Relaxed structures from a DFT study of Ni at the Σ3 (112)[1-10] symmetric tilt grain boundary in fcc Cu

They can include metastable forms and reference structures, such as a clean host or a free molecule. Learned potentials proposed many of the starting structures, and made any amorphous part.

A periodic cell (Cu231Ni), relaxed in r2SCAN with the first 20 atoms held:
232
Lattice="5.0567 6.1932 0 -5.0567 6.1932 0 0 0 42.5377" pbc="T T T"
Cu 0 0.061 0.922
Cu -1.264 4.151 0.874
Cu 1.264 4.15 0.874
Cu -2.528 6.254 0.922
Cu 0 6.254 0.922
Cu 2.528 6.254 0.922
Cu -1.264 10.344 0.874
Cu 1.264 10.344 0.874
Cu -2.529 3.63 40.982
Cu 0 3.63 40.982
Cu 2.529 3.63 40.982
Cu 0 9.823 40.982
Cu -3.793 5.758 41.424
Cu -1.264 5.758 41.424
Cu 1.264 5.758 41.424
Cu 3.793 5.758 41.424
Cu -1.264 1.926 42.401
Cu 1.264 1.926 42.401
Cu -1.264 8.119 42.401
Cu 1.264 8.119 42.401
Cu 0.002 2.33 2.027
Cu -2.527 8.523 2.027
Cu 0.001 8.523 2.027
Cu 2.53 8.523 2.027
Cu -3.791 6.582 2.961
Cu -1.262 6.582 2.961
Cu 1.266 6.582 2.961
Cu 3.794 6.582 2.961
Cu -2.525 4.496 3.241
Cu 0.003 4.497 3.241
Cu 2.532 4.496 3.241
Cu 0.003 10.69 3.241
Cu -1.261 2.536 4.215
Cu 1.267 2.536 4.215
Cu -1.261 8.729 4.215
Cu 1.267 8.729 4.215
Cu 0.002 0.487 5.036
Cu -2.526 6.68 5.036
Cu 0.002 6.68 5.036
Cu 2.53 6.68 5.036
Cu -1.263 4.616 5.563
Cu 1.266 4.616 5.563
Cu -1.263 10.809 5.563
Cu 1.266 10.809 5.563
Cu 0.001 2.582 6.405
Cu -2.527 8.775 6.405
Cu 0.001 8.776 6.405
Cu 2.53 8.775 6.405
Cu -3.793 6.706 7.166
Cu -1.264 6.706 7.166
Cu 1.264 6.705 7.166
Cu 3.793 6.706 7.166
Cu -2.53 4.645 7.812
Cu -0.002 4.645 7.812
Cu 2.527 4.645 7.811
Cu -0.002 10.839 7.811
Cu -1.266 2.593 8.593
Cu 1.263 2.593 8.594
Cu -1.266 8.786 8.593
Cu 1.263 8.786 8.594
Cu -0.002 0.526 9.332
Cu -2.531 6.72 9.331
Cu -0.002 6.72 9.331
Cu 2.526 6.72 9.332
Cu -3.796 4.66 10.025
Cu -1.268 4.659 10.026
Cu 1.261 4.66 10.025
Cu 3.789 4.66 10.025
Cu -0.004 2.601 10.784
Cu -2.532 8.794 10.784
Cu -0.004 8.794 10.784
Cu 2.525 8.794 10.784
Cu -3.797 6.732 11.513
Cu -1.269 6.732 11.513
Cu 1.26 6.732 11.513
Cu 3.788 6.732 11.513
Cu -2.534 4.67 12.222
Cu -0.005 4.67 12.222
Cu 2.523 4.67 12.222
Cu -0.006 10.863 12.222
Cu -1.27 2.61 12.981
Cu 1.258 2.61 12.98
Cu -1.27 8.803 12.98
Cu 1.258 8.803 12.98
Cu -0.007 0.549 13.698
Cu -2.535 6.742 13.698
Cu -0.007 6.742 13.698
Cu 2.522 6.742 13.698
Cu -3.801 4.678 14.41
Cu -1.272 4.678 14.409
Cu 1.257 4.678 14.411
Cu 3.785 4.677 14.409
Cu -0.007 2.618 15.189
Cu -2.536 8.811 15.188
Cu -0.008 8.811 15.188
Cu 2.52 8.811 15.189
Cu -3.801 6.755 15.879
Cu -1.273 6.756 15.879
Cu 1.255 6.755 15.88
Cu 3.784 6.754 15.879
Cu -2.537 4.686 16.585
Cu -0.009 4.686 16.585
Cu 2.52 4.685 16.587
Cu -0.01 10.878 16.587
Cu -1.274 2.63 17.417
Cu 1.257 2.63 17.422
Cu -1.274 8.823 17.419
Cu 1.252 8.823 17.422
Cu -0.01 0.58 18.043
Cu -2.537 6.773 18.044
Cu -0.011 6.773 18.044
Cu 2.518 6.773 18.043
Cu -3.804 4.697 18.747
Cu -1.275 4.7 18.747
Cu 1.255 4.697 18.747
Cu 3.782 4.694 18.749
Cu -0.01 2.682 19.722
Cu -2.534 8.871 19.742
Cu -0.016 8.871 19.742
Cu 2.517 8.875 19.722
Cu -3.803 6.741 20.162
Cu -1.274 6.745 20.168
Cu 1.254 6.741 20.162
Cu 3.782 6.739 20.162
Cu -1.275 4.399 21.137
Cu 1.25 4.4 21.137
Cu -1.276 10.584 21.14
Cu 1.256 10.593 21.137
Cu -1.279 2.163 22.111
Cu 1.263 2.164 22.109
Ni -1.279 8.358 22.109
Cu 1.237 8.357 22.109
Cu -0.01 0.063 22.212
Cu -2.534 6.264 22.214
Cu -0.018 6.264 22.214
Cu 2.515 6.256 22.212
Cu -2.544 3.963 23.287
Cu -0.012 3.964 23.286
Cu 2.521 3.963 23.278
Cu -0.02 10.156 23.279
Cu -3.806 5.884 24.242
Cu -1.278 5.887 24.245
Cu 1.25 5.883 24.243
Cu 3.778 5.885 24.242
Cu -2.541 7.978 24.438
Cu -0.02 7.978 24.438
Cu -0.017 1.78 24.47
Cu 2.512 7.973 24.47
Cu -1.28 3.722 25.469
Cu 1.251 3.72 25.466
Cu -1.28 9.913 25.466
Cu 1.246 9.913 25.466
Cu -2.544 5.757 26.309
Cu -0.014 5.758 26.309
Cu 2.514 5.759 26.307
Cu -0.015 11.953 26.307
Cu -1.279 1.635 26.805
Cu 1.252 1.635 26.795
Cu -1.279 7.826 26.792
Cu 1.248 7.828 26.795
Cu -2.544 3.663 27.659
Cu -0.013 3.663 27.659
Cu 2.515 3.662 27.657
Cu -0.015 9.856 27.657
Cu -3.806 5.738 28.428
Cu -1.277 5.737 28.428
Cu 1.252 5.738 28.428
Cu 3.78 5.739 28.428
Cu -0.01 1.607 29.06
Cu -2.539 7.8 29.057
Cu -0.011 7.8 29.058
Cu 2.516 7.8 29.06
Cu -1.275 3.661 29.848
Cu 1.254 3.661 29.847
Cu -1.275 9.855 29.847
Cu 1.252 9.854 29.847
Cu -2.538 5.731 30.589
Cu -0.009 5.731 30.589
Cu 2.519 5.731 30.59
Cu -0.01 11.925 30.59
Cu -1.273 1.601 31.277
Cu 1.257 1.601 31.278
Cu -1.273 7.795 31.277
Cu 1.255 7.794 31.278
Cu -2.537 3.662 32.038
Cu -0.008 3.662 32.038
Cu 2.52 3.662 32.039
Cu -0.008 9.856 32.039
Cu -3.8 5.728 32.769
Cu -1.271 5.728 32.769
Cu 1.257 5.728 32.77
Cu 3.785 5.728 32.77
Cu -0.006 1.6 33.477
Cu -2.534 7.794 33.477
Cu -0.006 7.793 33.477
Cu 2.522 7.794 33.477
Cu -1.27 3.663 34.235
Cu 1.258 3.663 34.236
Cu -1.27 9.856 34.236
Cu 1.259 9.857 34.236
Cu -2.533 5.728 34.955
Cu -0.004 5.728 34.955
Cu 2.524 5.728 34.955
Cu -0.005 11.921 34.955
Cu -1.268 1.602 35.667
Cu 1.26 1.602 35.667
Cu -1.268 7.795 35.668
Cu 1.261 7.795 35.667
Cu -2.531 3.665 36.444
Cu -0.003 3.665 36.444
Cu 2.525 3.665 36.444
Cu -0.003 9.858 36.444
Cu -3.795 5.724 37.137
Cu -1.267 5.724 37.136
Cu 1.262 5.724 37.137
Cu 3.79 5.724 37.137
Cu -0.001 1.603 37.846
Cu -2.53 7.797 37.846
Cu -0.001 7.797 37.846
Cu 2.527 7.797 37.846
Cu -1.265 3.665 38.673
Cu 1.263 3.665 38.673
Cu -1.265 9.858 38.673
Cu 1.263 9.858 38.673
Cu -2.529 5.717 39.303
Cu 0 5.718 39.303
Cu 2.528 5.717 39.303
Cu 0 11.911 39.303
Cu -1.263 1.605 40.01
Cu 1.265 1.605 40.01
Cu -1.263 7.798 40.01
Cu 1.265 7.798 40.01

A periodic cell (Cu231Ni), relaxed in r2SCAN with the first 20 atoms held:
232
Lattice="5.0567 6.1932 0 -5.0567 6.1932 0 0 0 42.5377" pbc="T T T"
Cu 0 0.061 0.922
Cu -1.264 4.151 0.874
Cu 1.264 4.15 0.874
Cu -2.528 6.254 0.922
Cu 0 6.254 0.922
Cu 2.528 6.254 0.922
Cu -1.264 10.344 0.874
Cu 1.264 10.344 0.874
Cu -2.529 3.63 40.982
Cu 0 3.63 40.982
Cu 2.529 3.63 40.982
Cu 0 9.823 40.982
Cu -3.793 5.758 41.424
Cu -1.264 5.758 41.424
Cu 1.264 5.758 41.424
Cu 3.793 5.758 41.424
Cu -1.264 1.926 42.401
Cu 1.264 1.926 42.401
Cu -1.264 8.119 42.401
Cu 1.264 8.119 42.401
Cu 0.001 2.329 2.027
Cu -2.527 8.522 2.027
Cu 0.002 8.522 2.027
Cu 2.53 8.522 2.027
Cu -3.791 6.579 2.96
Cu -1.262 6.579 2.96
Cu 1.266 6.579 2.96
Cu 3.794 6.579 2.96
Cu -2.525 4.493 3.243
Cu 0.003 4.494 3.243
Cu 2.531 4.493 3.243
Cu 0.003 10.687 3.243
Cu -1.262 2.531 4.215
Cu 1.267 2.531 4.215
Cu -1.262 8.724 4.215
Cu 1.267 8.724 4.215
Cu 0.002 0.48 5.035
Cu -2.527 6.674 5.035
Cu 0.002 6.674 5.035
Cu 2.53 6.674 5.035
Cu -1.263 4.609 5.564
Cu 1.265 4.609 5.564
Cu -1.263 10.802 5.565
Cu 1.265 10.803 5.564
Cu 0.001 2.574 6.405
Cu -2.528 8.768 6.405
Cu 0.001 8.768 6.405
Cu 2.529 8.767 6.405
Cu -3.793 6.697 7.165
Cu -1.265 6.697 7.165
Cu 1.264 6.697 7.165
Cu 3.792 6.697 7.165
Cu -2.531 4.636 7.812
Cu -0.002 4.636 7.812
Cu 2.526 4.636 7.812
Cu -0.002 10.829 7.812
Cu -1.266 2.582 8.593
Cu 1.262 2.582 8.593
Cu -1.266 8.776 8.593
Cu 1.262 8.775 8.593
Cu -0.003 0.515 9.331
Cu -2.531 6.709 9.331
Cu -0.003 6.709 9.331
Cu 2.525 6.709 9.331
Cu -1.269 4.648 10.025
Cu 1.26 4.648 10.025
Cu 3.788 4.648 10.025
Cu 1.26 10.841 10.025
Cu -0.004 2.589 10.783
Cu -2.533 8.782 10.784
Cu -0.005 8.782 10.784
Cu 2.524 8.782 10.783
Cu -3.798 6.719 11.512
Cu -1.27 6.719 11.513
Cu 1.259 6.719 11.512
Cu 3.787 6.719 11.511
Cu -2.535 4.656 12.221
Cu -0.007 4.656 12.222
Cu 2.522 4.656 12.221
Cu -0.007 10.849 12.221
Cu -1.271 2.596 12.979
Cu 1.258 2.595 12.98
Cu -1.271 8.789 12.981
Cu 1.258 8.788 12.98
Cu -0.008 0.534 13.696
Cu -2.536 6.727 13.698
Cu -0.007 6.727 13.698
Cu 2.521 6.727 13.696
Cu -3.802 4.662 14.408
Cu -1.273 4.662 14.41
Cu 1.256 4.662 14.408
Cu 3.784 4.662 14.41
Cu -0.009 2.601 15.187
Cu -2.538 8.795 15.189
Cu -0.008 8.795 15.189
Cu 2.52 8.794 15.187
Cu -3.804 6.737 15.877
Cu -1.274 6.739 15.879
Cu 1.256 6.737 15.877
Cu 3.783 6.738 15.878
Cu -2.541 4.667 16.585
Cu -0.009 4.667 16.585
Cu 2.519 4.668 16.588
Cu -0.012 10.861 16.588
Cu -1.275 2.611 17.417
Cu 1.253 2.609 17.419
Cu -1.275 8.806 17.421
Cu 1.254 8.802 17.419
Cu -0.013 0.558 18.042
Cu -2.541 6.754 18.039
Cu -0.009 6.754 18.039
Cu 2.519 6.752 18.042
Cu -3.804 4.676 18.747
Cu -1.276 4.678 18.744
Cu 1.252 4.676 18.747
Cu 3.781 4.674 18.76
Cu -0.01 2.658 19.722
Cu -2.532 8.86 19.736
Cu -0.019 8.861 19.736
Cu 2.516 8.851 19.722
Cu -3.801 6.722 20.157
Cu -1.275 6.719 20.156
Cu 1.251 6.723 20.157
Cu 3.782 6.71 20.16
Cu -1.275 4.368 21.134
Cu 1.266 4.369 21.135
Ni -1.275 10.578 21.141
Cu 1.241 10.562 21.136
Cu -1.278 2.135 22.12
Cu 1.247 2.134 22.127
Cu -1.278 8.345 22.094
Cu 1.253 8.327 22.127
Cu -0.015 0.028 22.196
Cu -2.538 6.23 22.202
Cu -0.014 6.23 22.202
Cu 2.52 6.221 22.196
Cu -2.543 3.946 23.288
Cu -0.013 3.946 23.288
Cu 2.521 3.949 23.277
Cu -0.021 10.142 23.277
Cu -3.808 5.879 24.23
Cu -1.278 5.879 24.234
Cu 1.252 5.879 24.23
Cu 3.779 5.88 24.232
Cu -0.015 1.774 24.489
Cu -2.544 7.968 24.48
Cu -0.016 7.968 24.48
Cu 2.512 7.967 24.488
Cu -1.279 3.727 25.474
Cu 1.252 3.728 25.47
Cu -1.28 9.92 25.47
Cu 1.246 9.921 25.47
Cu -2.544 5.774 26.302
Cu -0.013 5.774 26.302
Cu 2.515 5.775 26.302
Cu -0.015 11.968 26.302
Cu -1.278 1.648 26.815
Cu 1.251 1.648 26.815
Cu -1.278 7.84 26.813
Cu 1.25 7.841 26.815
Cu -2.543 3.68 27.662
Cu -0.012 3.68 27.662
Cu 2.516 3.681 27.662
Cu -0.014 9.874 27.662
Cu -3.805 5.753 28.427
Cu -1.276 5.753 28.426
Cu 1.252 5.754 28.427
Cu 3.78 5.754 28.429
Cu -0.011 1.622 29.067
Cu -2.539 7.815 29.067
Cu -0.011 7.815 29.067
Cu 2.518 7.815 29.067
Cu -1.275 3.676 29.851
Cu 1.254 3.677 29.851
Cu -1.275 9.87 29.851
Cu 1.253 9.87 29.851
Cu -2.537 5.745 30.591
Cu -0.01 5.745 30.591
Cu 2.519 5.745 30.592
Cu -0.009 11.938 30.592
Cu -1.272 1.614 31.283
Cu 1.256 1.614 31.282
Cu -1.272 7.807 31.283
Cu 1.256 7.807 31.282
Cu -2.536 3.675 32.041
Cu -0.008 3.675 32.041
Cu 2.52 3.675 32.041
Cu -0.008 9.868 32.041
Cu -3.799 5.74 32.772
Cu -1.271 5.739 32.772
Cu 1.257 5.74 32.772
Cu 3.786 5.739 32.772
Cu -0.006 1.611 33.48
Cu -2.534 7.804 33.48
Cu -0.005 7.804 33.48
Cu 2.523 7.804 33.48
Cu -1.27 3.673 34.238
Cu 1.259 3.673 34.238
Cu -1.27 9.866 34.238
Cu 1.259 9.866 34.238
Cu -2.533 5.736 34.957
Cu -0.004 5.736 34.957
Cu 2.524 5.736 34.957
Cu -0.004 11.929 34.957
Cu -1.268 1.609 35.669
Cu 1.261 1.609 35.669
Cu -1.268 7.802 35.669
Cu 1.261 7.802 35.669
Cu -2.531 3.671 36.446
Cu -0.003 3.671 36.446
Cu 2.525 3.671 36.445
Cu -0.003 9.865 36.446
Cu -3.795 5.73 37.138
Cu -1.266 5.73 37.138
Cu 1.262 5.73 37.138
Cu 3.79 5.73 37.138
Cu -0.001 1.608 37.847
Cu -2.529 7.801 37.847
Cu -0.001 7.801 37.847
Cu 2.527 7.801 37.847
Cu -1.265 3.668 38.675
Cu 1.264 3.668 38.675
Cu -1.265 9.861 38.675
Cu 1.263 9.861 38.675
Cu -2.529 5.72 39.303
Cu 0 5.72 39.303
Cu 2.528 5.72 39.303
Cu 0 11.914 39.303
Cu -1.263 1.607 40.01
Cu 1.265 1.607 40.01
Cu -1.263 7.8 40.01
Cu 1.265 7.8 40.01

A periodic cell (Cu231Ni), relaxed in r2SCAN with the first 20 atoms held:
232
Lattice="5.0567 6.1932 0 -5.0567 6.1932 0 0 0 42.5377" pbc="T T T"
Cu 0 0.061 0.922
Cu -1.264 4.151 0.874
Cu 1.264 4.15 0.874
Cu -2.528 6.254 0.922
Cu 0 6.254 0.922
Cu 2.528 6.254 0.922
Cu -1.264 10.344 0.874
Cu 1.264 10.344 0.874
Cu -2.529 3.63 40.982
Cu 0 3.63 40.982
Cu 2.529 3.63 40.982
Cu 0 9.823 40.982
Cu -3.793 5.758 41.424
Cu -1.264 5.758 41.424
Cu 1.264 5.758 41.424
Cu 3.793 5.758 41.424
Cu -1.264 1.926 42.401
Cu 1.264 1.926 42.401
Cu -1.264 8.119 42.401
Cu 1.264 8.119 42.401
Cu 0.001 2.329 2.027
Cu -2.527 8.522 2.027
Cu 0.001 8.522 2.027
Cu 2.53 8.522 2.027
Cu -3.791 6.579 2.96
Cu -1.262 6.579 2.959
Cu 1.266 6.579 2.96
Cu 3.794 6.578 2.96
Cu -2.525 4.493 3.243
Cu 0.003 4.493 3.243
Cu 2.531 4.493 3.243
Cu 0.003 10.686 3.243
Cu -1.262 2.53 4.215
Cu 1.267 2.53 4.215
Cu -1.262 8.723 4.216
Cu 1.267 8.723 4.215
Cu 0.002 0.479 5.035
Cu -2.526 6.672 5.035
Cu 0.002 6.672 5.035
Cu 2.53 6.672 5.035
Cu -1.263 4.608 5.565
Cu 1.265 4.608 5.564
Cu -1.263 10.801 5.565
Cu 1.265 10.801 5.565
Cu 0.001 2.572 6.405
Cu -2.528 8.766 6.405
Cu 0.001 8.766 6.405
Cu 2.529 8.766 6.405
Cu -3.793 6.695 7.165
Cu -1.264 6.695 7.165
Cu 1.264 6.695 7.165
Cu 3.792 6.695 7.165
Cu -2.53 4.634 7.812
Cu -0.002 4.634 7.812
Cu 2.527 4.634 7.812
Cu -0.002 10.827 7.812
Cu -1.266 2.58 8.593
Cu 1.262 2.58 8.593
Cu -1.266 8.773 8.592
Cu 1.263 8.774 8.593
Cu -0.003 0.513 9.33
Cu -2.531 6.706 9.331
Cu -0.003 6.706 9.331
Cu 2.525 6.706 9.33
Cu -1.268 4.645 10.025
Cu 1.26 4.646 10.025
Cu 3.788 4.645 10.025
Cu 1.26 10.839 10.025
Cu -0.004 2.586 10.783
Cu -2.532 8.779 10.783
Cu -0.004 8.779 10.783
Cu 2.524 8.779 10.783
Cu -3.798 6.716 11.512
Cu -1.269 6.716 11.513
Cu 1.259 6.716 11.512
Cu 3.788 6.716 11.511
Cu -2.535 4.653 12.222
Cu -0.006 4.652 12.222
Cu 2.523 4.653 12.222
Cu -0.007 10.846 12.221
Cu -1.271 2.591 12.979
Cu 1.258 2.593 12.979
Cu -1.271 8.785 12.979
Cu 1.258 8.786 12.979
Cu -0.007 0.53 13.696
Cu -2.536 6.723 13.697
Cu -0.007 6.723 13.697
Cu 2.521 6.723 13.696
Cu -3.802 4.658 14.412
Cu -1.272 4.659 14.407
Cu 1.258 4.658 14.412
Cu 3.784 4.658 14.41
Cu -0.009 2.598 15.186
Cu -2.537 8.791 15.187
Cu -0.008 8.791 15.187
Cu 2.52 8.791 15.186
Cu -3.803 6.733 15.877
Cu -1.273 6.736 15.877
Cu 1.256 6.734 15.877
Cu 3.783 6.733 15.876
Cu -2.539 4.664 16.583
Cu -0.009 4.664 16.584
Cu 2.524 4.663 16.592
Cu -0.015 10.856 16.591
Cu -1.274 2.606 17.416
Cu 1.25 2.606 17.414
Cu -1.274 8.812 17.417
Cu 1.258 8.799 17.414
Cu -0.014 0.548 18.04
Cu 2.522 6.741 18.04
Cu -2.538 6.754 18.037
Cu -0.01 6.754 18.037
Cu -3.816 4.678 18.741
Cu -1.275 4.678 18.741
Cu 1.266 4.679 18.742
Ni 3.782 4.685 18.733
Cu -0.01 2.659 19.717
Cu -2.533 8.866 19.702
Cu -0.017 8.866 19.701
Cu 2.517 8.853 19.716
Cu -3.799 6.727 20.156
Cu -1.274 6.726 20.155
Cu 1.25 6.728 20.156
Cu 3.782 6.709 20.15
Cu -1.274 4.373 21.129
Cu 1.255 4.372 21.129
Cu -1.275 10.569 21.111
Cu 1.253 10.565 21.129
Cu -1.278 2.141 22.109
Cu 1.25 2.139 22.12
Cu -1.278 8.339 22.111
Cu 1.251 8.332 22.12
Cu -0.013 0.036 22.199
Cu -2.539 6.232 22.202
Cu -0.012 6.232 22.202
Cu 2.519 6.229 22.2
Cu -2.543 3.951 23.285
Cu -0.013 3.951 23.285
Cu 2.517 3.951 23.285
Cu -0.016 10.144 23.284
Cu -3.808 5.882 24.234
Cu -1.278 5.882 24.236
Cu 1.252 5.882 24.234
Cu 3.779 5.881 24.236
Cu -0.017 1.777 24.483
Cu -2.544 7.97 24.484
Cu -0.015 7.97 24.484
Cu 2.514 7.97 24.484
Cu -1.279 3.728 25.472
Cu 1.25 3.728 25.473
Cu -1.279 9.921 25.474
Cu 1.249 9.921 25.473
Cu -2.543 5.774 26.303
Cu -0.013 5.774 26.304
Cu 2.514 5.774 26.305
Cu -0.014 11.967 26.305
Cu -1.277 1.647 26.815
Cu 1.251 1.647 26.815
Cu -1.278 7.841 26.814
Cu 1.251 7.841 26.815
Cu -2.541 3.68 27.663
Cu -0.013 3.68 27.663
Cu 2.515 3.68 27.664
Cu -0.013 9.873 27.664
Cu -3.804 5.753 28.429
Cu -1.276 5.753 28.428
Cu 1.252 5.753 28.429
Cu 3.781 5.753 28.429
Cu -0.01 1.622 29.068
Cu -2.538 7.815 29.068
Cu -0.01 7.815 29.068
Cu 2.518 7.815 29.068
Cu -1.274 3.676 29.852
Cu 1.254 3.676 29.852
Cu -1.274 9.869 29.852
Cu 1.254 9.869 29.852
Cu -2.537 5.745 30.592
Cu -0.009 5.745 30.592
Cu 2.52 5.745 30.593
Cu -0.009 11.938 30.593
Cu -1.272 1.614 31.284
Cu 1.257 1.614 31.284
Cu -1.272 7.807 31.283
Cu 1.256 7.807 31.283
Cu -2.536 3.675 32.042
Cu -0.007 3.675 32.042
Cu 2.521 3.674 32.042
Cu -0.007 9.868 32.042
Cu -3.799 5.739 32.773
Cu -1.271 5.739 32.773
Cu 1.258 5.739 32.773
Cu 3.786 5.739 32.773
Cu -0.005 1.611 33.481
Cu -2.534 7.804 33.481
Cu -0.005 7.804 33.481
Cu 2.523 7.804 33.481
Cu -1.269 3.673 34.239
Cu 1.259 3.673 34.239
Cu -1.269 9.866 34.239
Cu 1.259 9.866 34.239
Cu -2.532 5.736 34.957
Cu -0.004 5.736 34.957
Cu 2.524 5.736 34.957
Cu -0.004 11.929 34.957
Cu -1.267 1.609 35.67
Cu 1.261 1.609 35.67
Cu -1.267 7.802 35.67
Cu 1.261 7.802 35.67
Cu -2.531 3.671 36.446
Cu -0.003 3.671 36.446
Cu 2.526 3.671 36.446
Cu -0.003 9.864 36.446
Cu -3.795 5.73 37.138
Cu -1.266 5.73 37.138
Cu 1.262 5.73 37.138
Cu 3.791 5.73 37.138
Cu -0.001 1.608 37.847
Cu -2.529 7.801 37.847
Cu -0.001 7.801 37.847
Cu 2.527 7.801 37.847
Cu -1.265 3.668 38.675
Cu 1.264 3.668 38.675
Cu -1.265 9.861 38.675
Cu 1.264 9.861 38.675
Cu -2.528 5.72 39.304
Cu 0 5.72 39.303
Cu 2.528 5.72 39.304
Cu 0 11.913 39.303
Cu -1.263 1.607 40.01
Cu 1.265 1.607 40.01
Cu -1.263 7.8 40.01
Cu 1.265 7.8 40.01
